Relaxed structures: Fd-3m SrPd2(110) on Pnma CaZrO3(100)

1 cell of SrPd2(110) on 1 of CaZrO3(100), with [1-10] along [001]; the film is strained by +2.1% and +0.6% in the plane and −1.2% along its normal. The learned potential PET-MAD placed the film on the substrate, for up to three pairs of terminations. DFT then relaxed up to 6 Å on each side of the interface, with the rest of the substrate held and the rest of the film rigid, and the same atoms of each slab alone.

The interface (14 Ca, 42 O, 20 Pd, 10 Sr and 14 Zr atoms), relaxed in r2SCAN+rVV10:
100
Lattice="5.572 0 0 0 7.9986 0 0 0 46.08" pbc="T T F"
O 3.696 0.136 6.733
O 3.696 3.867 6.727
O 0.54 2.001 7.223
Ca 2.909 6.001 7.406
Zr 5.404 0.099 7.645
Zr 5.404 3.903 7.642
Ca 2.717 2.005 7.683
O 5.246 6 7.686
O 1.7 4.42 8.709
O 1.697 7.573 8.713
O 4.57 0.414 9.409
O 4.569 3.583 9.405
Ca 0.105 6 10.132
O 2.192 2 10.173
Zr 2.747 0.003 10.427
Zr 2.748 3.997 10.427
O 3.389 5.998 10.622
Ca 5.497 2.001 10.817
O 1.116 4.466 11.617
O 1.117 7.531 11.619
O 3.882 0.454 12.183
O 3.882 3.545 12.183
Ca 2.711 5.999 13.032
O 0.597 2 13.095
Zr 0 0 13.334
Zr 0 3.999 13.334
Ca 2.861 2 13.636
O 4.975 5.999 13.572
O 1.69 4.454 14.485
O 1.69 7.544 14.485
O 4.475 0.454 15.066
O 4.475 3.545 15.066
Ca 0.075 5.999 15.915
O 2.189 2 15.978
Zr 2.786 0 16.216
Zr 2.786 3.999 16.216
Ca 5.497 2 16.518
O 3.383 5.999 16.455
O 1.096 4.454 17.367
O 1.096 7.544 17.367
O 3.882 0.454 17.948
O 3.882 3.545 17.948
Ca 2.711 5.999 18.797
O 0.597 2 18.86
Zr 0 0 19.099
Zr 0 3.999 19.099
O 4.975 5.999 19.338
Ca 2.861 2 19.401
O 1.69 4.454 20.25
O 1.69 7.544 20.25
O 4.492 0.445 20.85
O 4.442 3.533 20.812
Ca 0.077 6.012 21.632
O 2.189 1.984 21.741
Zr 2.819 0.008 21.997
Zr 2.782 3.992 21.991
O 3.39 5.988 22.211
Ca 5.497 2.037 22.258
O 0.977 4.413 23.031
O 1.121 7.488 23.122
O 3.813 3.54 23.733
O 3.877 0.419 23.778
O 0.527 2.006 24.537
Ca 2.78 6.029 24.557
Zr 0.024 4.023 24.797
Zr 0.093 7.941 24.808
O 4.995 6.018 25.147
Ca 2.704 2.053 25.244
O 1.719 4.366 25.775
O 1.892 7.66 25.916
Pd 3.535 4.3 27.062
Pd 0.589 0.745 27.284
Sr 0.736 5.513 27.791
Sr 3.386 7.711 28.207
Pd 4.9 2.631 28.519
Pd 2.118 2.611 28.602
Pd 3.57 4.749 29.736
Pd 0.664 0.657 29.894
Sr 0.733 3.791 31.075
Pd 2.114 6.674 31.122
Pd 4.89 6.683 31.142
Sr 3.507 1.676 31.157
Pd 0.728 0.692 32.519
Pd 3.513 4.691 32.519
Pd 2.123 2.688 33.886
Pd 4.907 2.694 33.889
Sr 0.729 5.702 33.887
Sr 3.514 7.681 33.887
Pd 0.731 0.655 35.257
Pd 3.516 4.73 35.256
Sr 3.518 1.697 36.509
Sr 0.731 3.689 36.507
Pd 2.124 6.695 36.671
Pd 4.91 6.694 36.669
Pd 0.733 0.578 38.072
Pd 3.519 4.809 38.067
Pd 2.125 2.694 39.033
Pd 4.911 2.694 39.035
Sr 3.518 0.012 39.449
Sr 0.734 5.393 39.433

The strained slab of Fd-3m SrPd2(110) alone (20 Pd and 10 Sr atoms), relaxed in r2SCAN+rVV10:
30
Lattice="5.572 0 0 0 7.9986 0 0 0 25.6" pbc="T T F"
Pd 0.742 0.821 6.681
Pd 3.529 4.733 6.679
Sr 0.743 5.607 7.544
Sr 3.528 7.939 7.56
Pd 2.134 2.777 8.032
Pd 4.92 2.778 8.032
Pd 0.738 0.716 9.291
Pd 3.524 4.842 9.289
Sr 3.522 1.748 10.585
Sr 0.736 3.814 10.582
Pd 2.13 6.778 10.604
Pd 4.915 6.779 10.604
Pd 0.735 0.78 11.975
Pd 3.52 4.778 11.975
Pd 2.131 2.775 13.342
Pd 4.914 2.781 13.344
Sr 0.737 5.789 13.343
Sr 3.522 7.769 13.342
Pd 0.738 0.743 14.712
Pd 3.524 4.818 14.711
Sr 3.525 1.784 15.964
Sr 0.738 3.776 15.962
Pd 2.131 6.782 16.127
Pd 4.917 6.781 16.125
Pd 0.741 0.665 17.527
Pd 3.526 4.896 17.523
Pd 2.132 2.781 18.488
Pd 4.918 2.781 18.491
Sr 3.526 0.099 18.904
Sr 0.741 5.481 18.889

The interface (14 Ca, 42 O, 20 Pd, 10 Sr and 14 Zr atoms), relaxed in r2SCAN+rVV10:
100
Lattice="5.572 0 0 0 7.9986 0 0 0 48" pbc="T T F"
O 3.696 0.136 7.34
O 3.696 3.867 7.334
O 0.54 2.001 7.83
Ca 2.909 6.001 8.014
Zr 5.404 3.903 8.249
Zr 5.404 0.099 8.252
Ca 2.717 2.005 8.291
O 5.246 6 8.293
O 1.7 4.42 9.316
O 1.697 7.573 9.32
O 4.57 0.414 10.016
O 4.569 3.583 10.012
Ca 0.105 6 10.739
O 2.192 2 10.78
Zr 2.747 0.003 11.034
Zr 2.748 3.997 11.034
O 3.389 5.998 11.229
Ca 5.497 2.001 11.424
O 1.116 4.466 12.224
O 1.117 7.531 12.226
O 3.882 0.454 12.79
O 3.882 3.545 12.79
Ca 2.711 5.999 13.639
O 0.597 2 13.702
Zr 0 0 13.941
Zr 0 3.999 13.941
Ca 2.861 2 14.243
O 4.975 5.999 14.18
O 1.69 4.454 15.092
O 1.69 7.544 15.092
O 4.475 0.454 15.673
O 4.475 3.545 15.673
Ca 0.075 5.999 16.522
O 2.189 2 16.585
Zr 2.786 0 16.824
Zr 2.786 3.999 16.824
Ca 5.497 2 17.125
O 3.383 5.999 17.062
O 1.096 4.454 17.974
O 1.096 7.544 17.974
O 3.882 0.454 18.556
O 3.882 3.545 18.556
Ca 2.711 5.999 19.404
O 0.597 2 19.468
Zr 0 0 19.706
Zr 0 3.999 19.706
O 4.975 5.999 19.945
Ca 2.861 2 20.008
O 1.69 4.454 20.857
O 1.69 7.544 20.857
O 4.481 0.444 21.446
O 4.459 3.534 21.429
Ca 0.08 6.008 22.225
O 2.207 1.992 22.348
Zr 2.817 0.004 22.624
Zr 2.8 3.998 22.599
O 3.391 5.991 22.829
Ca 5.52 2.001 22.852
O 0.989 4.408 23.631
O 1.071 7.512 23.697
O 3.849 0.411 24.383
O 3.804 3.592 24.373
O 0.604 1.984 25.109
Ca 2.789 5.999 25.223
Zr 0.085 4.024 25.399
Zr 0.088 7.924 25.427
Ca 2.768 2.162 25.835
O 4.955 5.992 25.871
O 1.705 4.396 26.394
O 1.737 7.545 26.591
Pd 5.443 1.73 27.352
Sr 0.458 5.914 28.195
Sr 2.863 0.263 28.694
Pd 1.52 3.218 28.927
Pd 4.193 3.397 28.879
Pd 0.013 1.216 30.001
Pd 2.897 5.359 30.097
Sr 0.076 4.386 31.414
Pd 1.459 7.329 31.401
Pd 4.257 7.308 31.427
Sr 2.855 2.303 31.484
Pd 0.071 1.334 32.765
Pd 2.837 5.342 32.815
Sr 2.849 0.316 34.159
Pd 1.458 3.321 34.158
Pd 4.242 3.327 34.161
Sr 0.064 6.335 34.159
Pd 0.062 1.325 35.529
Pd 2.848 5.325 35.528
Sr 2.848 2.327 36.841
Sr 0.061 4.345 36.845
Pd 1.46 7.316 36.924
Pd 4.237 7.317 36.924
Pd 0.066 1.286 38.184
Pd 2.85 5.414 38.319
Pd 1.46 3.364 39.4
Pd 4.239 3.361 39.401
Sr 2.851 0.626 39.843
Sr 0.064 6.12 39.803
Pd 0.066 1.383 40.776

The strained slab of Fd-3m SrPd2(110) alone (20 Pd and 10 Sr atoms), relaxed in r2SCAN+rVV10:
30
Lattice="5.572 0 0 0 7.9986 0 0 0 26.88" pbc="T T F"
Pd 0.151 1.293 6.808
Sr 2.937 0.569 7.739
Sr 0.151 6.113 7.786
Pd 1.544 3.316 8.175
Pd 4.328 3.316 8.175
Pd 2.936 5.394 9.274
Pd 0.15 1.246 9.401
Sr 2.936 2.293 10.729
Sr 0.149 4.32 10.724
Pd 1.545 7.293 10.661
Pd 4.326 7.293 10.662
Pd 0.148 1.283 12.082
Pd 2.935 5.314 12.054
Sr 2.934 0.284 13.427
Pd 1.543 3.289 13.426
Pd 4.327 3.296 13.428
Sr 0.149 6.304 13.427
Pd 0.147 1.293 14.796
Pd 2.933 5.293 14.796
Sr 2.933 2.295 16.108
Sr 0.146 4.314 16.112
Pd 1.545 7.285 16.191
Pd 4.322 7.285 16.192
Pd 0.151 1.255 17.451
Pd 2.935 5.382 17.586
Pd 1.545 3.332 18.667
Pd 4.324 3.33 18.668
Sr 2.936 0.595 19.11
Sr 0.149 6.088 19.071
Pd 0.151 1.351 20.043

The interface (14 Ca, 42 O, 20 Pd, 10 Sr and 14 Zr atoms), relaxed in r2SCAN+rVV10:
100
Lattice="5.572 0 0 0 7.9986 0 0 0 46.08" pbc="T T F"
O 3.696 0.136 6.565
O 3.696 3.867 6.559
O 0.54 2.001 7.055
Ca 2.909 6.001 7.239
Zr 5.404 0.099 7.477
Ca 2.717 2.005 7.516
Zr 5.404 3.903 7.474
O 5.246 6 7.519
O 1.7 4.42 8.542
O 1.697 7.573 8.546
O 4.57 0.414 9.241
O 4.569 3.583 9.237
O 2.192 2 10.005
Ca 0.105 6 9.964
Zr 2.747 0.003 10.259
Zr 2.748 3.997 10.259
O 3.389 5.998 10.454
Ca 5.497 2.001 10.65
O 1.116 4.466 11.449
O 1.117 7.531 11.451
O 3.882 0.454 12.015
O 3.882 3.545 12.015
O 0.597 2 12.927
Ca 2.711 5.999 12.864
Zr 0 0 13.166
Zr 0 3.999 13.166
O 4.975 5.999 13.405
Ca 2.861 2 13.468
O 1.69 4.454 14.317
O 1.69 7.544 14.317
O 4.475 0.454 14.898
O 4.475 3.545 14.898
Ca 0.075 5.999 15.747
O 2.189 2 15.81
Zr 2.786 0 16.049
Zr 2.786 3.999 16.049
O 3.383 5.999 16.288
Ca 5.497 2 16.351
O 1.096 4.454 17.2
O 1.096 7.544 17.2
O 3.882 0.454 17.781
O 3.882 3.545 17.781
Ca 2.711 5.999 18.63
O 0.597 2 18.693
Zr 0 0 18.932
Zr 0 3.999 18.932
Ca 2.861 2 19.233
O 4.975 5.999 19.17
O 1.69 4.454 20.082
O 1.69 7.544 20.082
O 4.446 3.543 20.641
O 4.477 0.459 20.677
Ca 0.071 5.969 21.466
O 2.202 1.984 21.59
Zr 2.827 0.003 21.838
Zr 2.769 3.997 21.818
O 3.383 5.994 22.031
Ca 5.507 2.062 22.081
O 0.988 4.374 22.877
O 1.068 7.471 22.934
O 3.852 0.392 23.632
O 3.841 3.612 23.557
O 0.564 1.966 24.332
Ca 2.821 5.967 24.375
Zr 0.157 7.955 24.635
Zr 0.044 3.977 24.716
Ca 2.746 2.163 24.959
O 4.968 6.027 25.144
O 1.745 4.377 25.557
O 1.777 7.525 25.741
Pd 4.707 2.797 27.353
Sr 0.675 5.758 27.381
Sr 3.22 7.93 27.628
Pd 1.926 2.823 27.706
Pd 0.451 0.83 28.82
Pd 3.429 4.812 28.822
Sr 0.535 3.852 30.243
Pd 1.922 6.827 30.191
Pd 4.714 6.833 30.193
Sr 3.318 1.874 30.301
Pd 0.536 0.845 31.558
Pd 3.312 4.85 31.569
Pd 1.926 2.842 32.948
Sr 0.532 5.857 32.949
Sr 3.317 7.836 32.949
Pd 4.71 2.848 32.95
Pd 0.53 0.846 34.318
Pd 3.316 4.846 34.318
Sr 3.315 1.818 35.676
Sr 0.53 3.879 35.676
Pd 1.923 6.847 35.706
Pd 4.71 6.847 35.705
Pd 0.534 0.804 36.994
Pd 3.319 4.891 36.992
Pd 1.928 2.848 38.221
Pd 4.711 2.848 38.223
Sr 3.321 0.046 38.751
Sr 0.534 5.647 38.758
Pd 0.534 0.921 39.598
Pd 3.32 4.78 39.597

The strained slab of Fd-3m SrPd2(110) alone (20 Pd and 10 Sr atoms), relaxed in r2SCAN+rVV10:
30
Lattice="5.572 0 0 0 7.9986 0 0 0 25.6" pbc="T T F"
Sr 3.283 0.197 6.697
Sr 0.497 5.606 6.708
Pd 1.889 2.897 7.086
Pd 4.676 2.897 7.086
Pd 0.496 0.772 8.078
Pd 3.282 5.02 8.08
Pd 1.889 6.895 9.467
Pd 4.675 6.895 9.467
Sr 3.282 1.896 9.613
Sr 0.495 3.894 9.615
Pd 0.495 0.88 10.868
Pd 3.281 4.912 10.868
Pd 1.89 2.891 12.255
Pd 4.673 2.897 12.258
Sr 0.495 5.906 12.256
Sr 3.281 7.885 12.256
Pd 0.493 0.895 13.626
Pd 3.28 4.895 13.625
Sr 3.279 1.867 14.983
Sr 0.494 3.928 14.983
Pd 1.887 6.896 15.014
Pd 4.673 6.896 15.013
Pd 0.497 0.853 16.301
Pd 3.282 4.94 16.299
Pd 1.891 2.897 17.528
Pd 4.674 2.897 17.53
Sr 3.284 0.095 18.058
Sr 0.497 5.696 18.065
Pd 0.497 0.97 18.905
Pd 3.284 4.829 18.905
